Relaxed surfaces of GdAu3O6 (I41/a)

Miller indices refer to the conventional cell with roughly a = 6.0 Å, c = 30.1 Å. A slab's termination, or an adsorbate's site, needn't be the most stable one. Unless it was free, the lattice is the bulk crystal's, which may come from another functional.

A (123) slab (48 Au, 16 Gd and 96 O atoms, net moment 115.2 μB), relaxed in r2SCAN with the first 75 atoms held:
160
Lattice="13.4767 0 0 1.3477 15.7083 0 0 0 25.9554" pbc="T T F"
O 7.101 14.923 11.04
O 13.158 0.167 11.146
O 9.249 5.485 11.131
O 10.923 9.665 11.127
Gd 4.043 4.736 11.307
O 2.553 9.616 11.31
O 5.296 10.663 11.344
O 11.766 14.828 11.397
Gd 9.434 15.531 11.393
O 6.411 4.395 11.546
O 2.511 6.941 11.519
Au 9.411 3.521 11.596
O 8.18 10.59 11.618
O 11.81 12.241 11.573
Au 4.799 0.891 11.654
Au 11.373 0.879 11.698
O 6.644 1.65 11.732
Au 0.674 6.12 11.675
Au 7.412 6.12 11.675
Au 10.026 11.348 11.697
Au 3.451 11.36 11.653
Au 1.348 13.974 11.675
O 12.314 5.298 11.832
O 8.413 7.845 11.805
Au 5.414 8.718 11.755
O 4.362 15.706 11.778
O 9.528 1.577 12.007
O 12.271 2.623 12.041
Gd 10.781 7.503 12.044
Gd 6.738 12.417 11.958
O 4.406 13.12 11.954
O 3.901 2.575 12.223
O 5.575 6.754 12.22
O 1.666 12.073 12.205
O 9.071 13.025 12.311
O 13.15 7.681 12.421
Au 2.672 8.414 12.899
Au 12.129 13.627 12.978
Au 6.761 3.132 13.056
O 9.761 3.865 13.534
O 1.71 14.229 13.644
O 3.858 4.791 13.735
O 5.533 8.971 13.732
O 9.115 15.181 13.75
Gd 12.129 4.043 13.911
O 10.639 8.923 13.914
O 13.382 9.969 13.948
O 6.376 14.134 14.001
Gd 4.043 14.837 13.997
O 10.597 6.248 14.123
Au 4.02 2.828 14.2
O 1.021 3.701 14.15
O 2.79 9.896 14.223
O 6.42 11.548 14.177
Au 5.983 0.186 14.303
Au 12.885 0.198 14.258
O 1.253 0.956 14.337
Au 2.021 5.426 14.28
Au 8.76 5.426 14.28
Au 4.635 10.655 14.302
Au 11.537 10.667 14.257
Au 9.434 13.28 14.28
O 6.923 4.605 14.437
O 3.022 7.151 14.41
Au 13.5 8.025 14.359
O 12.448 15.013 14.383
O 4.137 0.883 14.612
O 6.88 1.929 14.646
Gd 5.391 6.81 14.648
Gd 1.348 11.723 14.563
O 12.492 12.426 14.559
O 11.987 1.881 14.828
O 13.661 6.061 14.824
O 9.752 11.379 14.809
O 3.68 12.331 14.916
O 4.926 0.272 8.091
O 13.395 11.951 8.297
O 7.099 5.288 8.375
O 2.05 10.289 8.362
O 10.756 11.599 8.535
O 1.162 6.006 8.582
O 8.43 10.187 8.647
Au 6.205 13.944 8.596
Au 8.233 15.332 8.599
O 12.48 15.537 8.574
Au 13.519 10.014 8.712
Au 1.828 12.248 8.85
O 3.537 15.397 8.765
Au 3.334 1.332 8.863
O 11.667 5.079 8.89
Gd 9.232 5.59 8.882
Au 10.955 9.634 8.948
Gd 13.378 0.455 8.989
Au 10.145 1.552 9.004
Au 1.402 4.118 9.019
Au 12.809 6.717 8.997
O 7.975 7.54 9.014
Au 8.855 12.069 8.988
O 1.533 2.146 9.084
O 12.007 2.329 9.082
Au 6.064 6.784 9.096
O 3.737 12.677 9.227
O 8.295 0.901 9.309
O 14.007 8.24 9.286
O 9.601 13.978 9.303
O 4.274 2.95 9.436
O 4.201 6.067 9.392
O 11.024 7.604 9.418
Gd 12.003 13.432 9.394
Gd 2.849 8.01 9.504
O 6.945 12.349 9.537
O 9.324 3.316 9.581
O 14.494 13.883 9.66
O 5.143 8.439 9.783
Au 8.15 9.09 10.266
Au 12.114 3.83 10.413
Au 4.01 14.279 10.385
O 1.662 4.515 10.988
O 7.789 7.027 14.992
Au 10.825 7.716 15.544
Au 6.795 12.977 15.574
Au 1.293 2.43 15.696
O 4.286 3.069 16.185
O 14.493 13.323 16.342
O 9.783 13.382 16.284
O 3.682 14.528 16.313
Gd 6.589 3.499 16.437
O 13.651 8.279 16.359
O 11.927 3.961 16.514
O 5.234 5.429 16.537
Gd 12.294 13.836 16.539
O 8.948 3.302 16.605
O 5.611 8.338 16.61
O 7.129 14.588 16.689
O 1.06 10.884 16.775
Au 4.086 12.646 16.838
Au 3.379 4.73 16.858
Au 10.137 4.821 16.945
Au 8.143 7.39 16.933
O 10.963 9.201 16.888
O 8.089 9.357 16.862
Au 12.797 10.043 16.918
Au 1.868 15.088 16.879
Au 11.997 1.934 16.998
O 1.464 3.977 16.959
Au 6.259 10.106 17.041
Gd 9.603 11.097 16.981
Gd 13.703 5.945 17.067
O 11.274 6.47 17.075
O 7.294 11.808 17.14
Au 9.009 15.024 17.088
Au 9.428 1.548 17.247
O 1.102 1.242 17.273
O 8.31 5.513 17.389
O 11.781 11.724 17.385
O 13.519 15.691 17.423
O 7.423 1.275 17.58
O 2.355 6.245 17.552
O 4.57 10.931 17.564
O 10.891 15.33 17.697

A (123) slab (48 Au, 16 Gd and 96 O atoms, net moment 113.2 μB), relaxed in r2SCAN with the first 72 atoms held:
160
Lattice="13.4767 0 0 1.3477 15.7083 0 0 0 25.3201" pbc="T T F"
O 1.675 4.559 10.93
O 7.101 14.923 11.04
O 13.158 0.167 11.146
O 9.249 5.485 11.131
O 10.923 9.665 11.127
Gd 4.043 4.736 11.307
O 2.553 9.616 11.31
O 5.296 10.663 11.344
O 11.766 14.828 11.397
Gd 9.434 15.531 11.393
O 6.411 4.395 11.546
O 2.511 6.941 11.519
Au 9.411 3.521 11.596
O 8.18 10.59 11.618
O 11.81 12.241 11.573
Au 4.799 0.891 11.654
Au 11.373 0.879 11.698
O 6.644 1.65 11.732
Au 0.674 6.12 11.675
Au 7.412 6.12 11.675
Au 10.026 11.348 11.697
Au 3.451 11.36 11.653
Au 1.348 13.974 11.675
O 12.314 5.298 11.832
O 8.413 7.845 11.805
Au 5.414 8.718 11.755
O 4.362 15.706 11.778
O 9.528 1.577 12.007
O 12.271 2.623 12.041
Gd 10.781 7.503 12.044
Gd 6.738 12.417 11.958
O 4.406 13.12 11.954
O 3.901 2.575 12.223
O 5.575 6.754 12.22
O 1.666 12.073 12.205
O 9.071 13.025 12.311
O 13.15 7.681 12.421
Au 2.672 8.414 12.899
Au 12.129 13.627 12.978
Au 6.761 3.132 13.056
O 9.761 3.865 13.534
O 1.71 14.229 13.644
O 3.858 4.791 13.735
O 5.533 8.971 13.732
O 9.115 15.181 13.75
Gd 12.129 4.043 13.911
O 10.639 8.923 13.914
O 13.382 9.969 13.948
O 6.376 14.134 14.001
Gd 4.043 14.837 13.997
O 10.597 6.248 14.123
Au 4.02 2.828 14.2
O 1.021 3.701 14.15
O 2.79 9.896 14.223
O 6.42 11.548 14.177
Au 5.983 0.186 14.303
Au 12.885 0.198 14.258
O 1.253 0.956 14.337
Au 2.021 5.426 14.28
Au 8.76 5.426 14.28
Au 4.635 10.655 14.302
Au 11.537 10.667 14.257
Au 9.434 13.28 14.28
O 6.923 4.605 14.437
O 3.022 7.151 14.41
Au 13.5 8.025 14.359
O 12.448 15.013 14.383
O 4.137 0.883 14.612
O 6.88 1.929 14.646
Gd 5.391 6.81 14.648
Gd 1.348 11.723 14.563
O 12.492 12.426 14.559
O 4.301 2.526 7.268
O 6.216 15.632 7.743
Au 3.279 1.102 8.129
Au 4.334 4.181 8.229
O 7.165 5.265 8.304
O 13.428 11.914 8.347
O 1.556 2.107 8.397
O 2.115 10.257 8.413
O 10.795 11.596 8.509
Au 6.213 13.743 8.528
Au 8.212 15.205 8.524
O 1.143 5.866 8.617
O 8.525 10.147 8.639
O 12.459 15.498 8.562
Au 13.543 9.971 8.698
O 11.652 5.04 8.894
Gd 9.225 5.535 8.859
Au 10.992 9.63 8.924
Au 1.865 12.233 8.87
O 3.43 15.382 8.852
Gd 13.336 0.436 8.96
Au 10.107 1.508 9.006
Au 1.438 3.969 8.993
Au 12.813 6.645 8.982
Au 6.181 6.802 9.037
O 8.043 7.555 8.996
Au 8.896 12.033 8.997
O 11.975 2.298 9.11
O 8.238 0.848 9.241
O 14.046 8.161 9.164
O 3.783 12.674 9.229
O 4.371 5.901 9.25
O 11.065 7.607 9.389
Gd 12.017 13.407 9.412
O 9.587 13.944 9.353
Gd 2.83 8.23 9.536
O 9.294 3.272 9.589
O 6.984 12.247 9.581
O 14.5 13.864 9.659
O 5.11 8.368 9.793
Au 8.176 9.085 10.268
Au 12.101 3.815 10.422
Au 4.03 14.28 10.394
O 9.707 11.34 14.683
O 11.967 1.87 14.75
O 13.63 6.045 14.768
O 3.684 12.377 14.779
O 7.805 7.024 15.011
Au 10.8 7.687 15.544
Au 6.811 12.963 15.577
Au 1.311 2.421 15.694
O 4.341 3.144 16.155
O 14.468 13.347 16.337
O 9.789 13.475 16.266
O 3.673 14.475 16.306
O 11.86 3.918 16.399
O 5.458 8.346 16.412
O 13.621 8.271 16.36
Gd 6.794 3.375 16.49
Gd 12.244 13.882 16.509
O 9.026 3.007 16.637
O 5.181 5.545 16.564
Au 11.922 1.918 16.803
Au 3.368 4.77 16.847
O 1.016 10.89 16.768
Au 4.071 12.57 16.755
O 7.189 14.537 16.753
O 1.468 3.967 16.949
Au 10.047 4.649 16.904
O 8.092 9.214 16.892
O 10.941 9.165 16.899
Au 12.757 10.038 16.909
Gd 9.576 11.047 16.879
Au 1.874 15.084 16.862
Gd 13.679 5.935 17.042
O 11.165 6.369 17.027
Au 8.097 7.231 16.966
Au 6.287 10.013 16.991
Au 9.022 15.214 16.97
O 7.314 11.735 17.107
O 1.238 1.194 17.249
O 11.718 11.723 17.333
O 12.17 0.02 17.35
O 8.218 5.318 17.376
O 4.567 10.848 17.444
O 10.839 15.604 17.368
O 7.037 1.269 17.51
O 2.278 6.256 17.521

A (123) slab (48 Au, 16 Gd and 96 O atoms, net moment 113.1 μB), relaxed in r2SCAN with the first 72 atoms held:
160
Lattice="13.4767 0 0 1.3477 15.7083 0 0 0 25.3201" pbc="T T F"
O 1.675 4.559 10.93
O 7.101 14.923 11.04
O 13.158 0.167 11.146
O 9.249 5.485 11.131
O 10.923 9.665 11.127
Gd 4.043 4.736 11.307
O 2.553 9.616 11.31
O 5.296 10.663 11.344
O 11.766 14.828 11.397
Gd 9.434 15.531 11.393
O 6.411 4.395 11.546
O 2.511 6.941 11.519
Au 9.411 3.521 11.596
O 8.18 10.59 11.618
O 11.81 12.241 11.573
Au 4.799 0.891 11.654
Au 11.373 0.879 11.698
O 6.644 1.65 11.732
Au 0.674 6.12 11.675
Au 7.412 6.12 11.675
Au 10.026 11.348 11.697
Au 3.451 11.36 11.653
Au 1.348 13.974 11.675
O 12.314 5.298 11.832
O 8.413 7.845 11.805
Au 5.414 8.718 11.755
O 4.362 15.706 11.778
O 9.528 1.577 12.007
O 12.271 2.623 12.041
Gd 10.781 7.503 12.044
Gd 6.738 12.417 11.958
O 4.406 13.12 11.954
O 3.901 2.575 12.223
O 5.575 6.754 12.22
O 1.666 12.073 12.205
O 9.071 13.025 12.311
O 13.15 7.681 12.421
Au 2.672 8.414 12.899
Au 12.129 13.627 12.978
Au 6.761 3.132 13.056
O 9.761 3.865 13.534
O 1.71 14.229 13.644
O 3.858 4.791 13.735
O 5.533 8.971 13.732
O 9.115 15.181 13.75
Gd 12.129 4.043 13.911
O 10.639 8.923 13.914
O 13.382 9.969 13.948
O 6.376 14.134 14.001
Gd 4.043 14.837 13.997
O 10.597 6.248 14.123
Au 4.02 2.828 14.2
O 1.021 3.701 14.15
O 2.79 9.896 14.223
O 6.42 11.548 14.177
Au 5.983 0.186 14.303
Au 12.885 0.198 14.258
O 1.253 0.956 14.337
Au 2.021 5.426 14.28
Au 8.76 5.426 14.28
Au 4.635 10.655 14.302
Au 11.537 10.667 14.257
Au 9.434 13.28 14.28
O 6.923 4.605 14.437
O 3.022 7.151 14.41
Au 13.5 8.025 14.359
O 12.448 15.013 14.383
O 4.137 0.883 14.612
O 6.88 1.929 14.646
Gd 5.391 6.81 14.648
Gd 1.348 11.723 14.563
O 12.492 12.426 14.559
O 4.302 2.526 7.269
O 6.219 15.634 7.743
Au 3.279 1.102 8.13
Au 4.335 4.181 8.229
O 7.164 5.266 8.303
O 13.429 11.917 8.343
O 1.553 2.105 8.394
O 2.116 10.257 8.416
O 10.795 11.599 8.507
Au 6.215 13.745 8.528
Au 8.213 15.206 8.523
O 1.145 5.876 8.617
O 8.527 10.148 8.639
O 12.46 15.499 8.562
Au 13.541 9.974 8.698
O 11.654 5.041 8.892
Gd 9.226 5.535 8.861
Au 10.99 9.631 8.92
Au 1.865 12.233 8.87
O 3.432 15.382 8.851
Gd 13.337 0.439 8.96
Au 10.106 1.509 9.005
Au 1.438 3.973 8.983
Au 12.812 6.649 8.982
Au 6.181 6.803 9.038
O 8.042 7.556 8.995
Au 8.896 12.035 8.997
O 11.974 2.299 9.11
O 8.237 0.85 9.24
O 14.04 8.166 9.174
O 3.782 12.675 9.23
O 4.371 5.9 9.251
O 11.062 7.608 9.388
Gd 12.018 13.409 9.411
O 9.587 13.946 9.354
Gd 2.825 8.226 9.532
O 9.294 3.273 9.586
O 6.985 12.249 9.582
O 14.5 13.865 9.659
O 5.108 8.368 9.795
Au 8.177 9.085 10.268
Au 12.102 3.816 10.421
Au 4.03 14.28 10.394
O 9.709 11.34 14.682
O 11.981 1.876 14.753
O 13.624 6.041 14.76
O 3.682 12.375 14.777
O 7.781 7.013 14.984
Au 10.793 7.692 15.54
Au 6.813 12.967 15.577
Au 1.31 2.424 15.691
O 4.302 3.143 16.166
O 14.473 13.351 16.34
O 9.794 13.476 16.266
O 3.674 14.485 16.298
O 11.904 3.952 16.418
O 13.623 8.238 16.371
Gd 6.836 3.399 16.492
O 5.384 8.408 16.452
Gd 12.249 13.885 16.51
O 9.049 3.003 16.639
O 5.203 5.528 16.567
O 7.193 14.545 16.746
Au 11.949 1.936 16.826
Au 3.398 4.775 16.848
O 1.023 10.873 16.767
Au 4.073 12.587 16.765
O 1.459 3.995 16.93
Au 10.054 4.653 16.914
O 8.093 9.233 16.897
O 10.944 9.162 16.899
Au 12.764 10.022 16.912
Gd 9.574 11.041 16.882
Au 1.876 15.09 16.86
Gd 13.545 5.886 16.995
O 11.193 6.371 17.019
Au 8.096 7.238 17.014
Au 6.294 10.04 17.011
Au 9.028 15.214 16.971
O 7.324 11.753 17.117
O 1.248 1.197 17.245
O 11.732 11.711 17.324
O 12.173 0.025 17.351
O 8.216 5.295 17.373
O 10.843 15.596 17.384
O 7.048 1.272 17.512
O 4.573 10.875 17.471
O 2.307 6.176 17.636
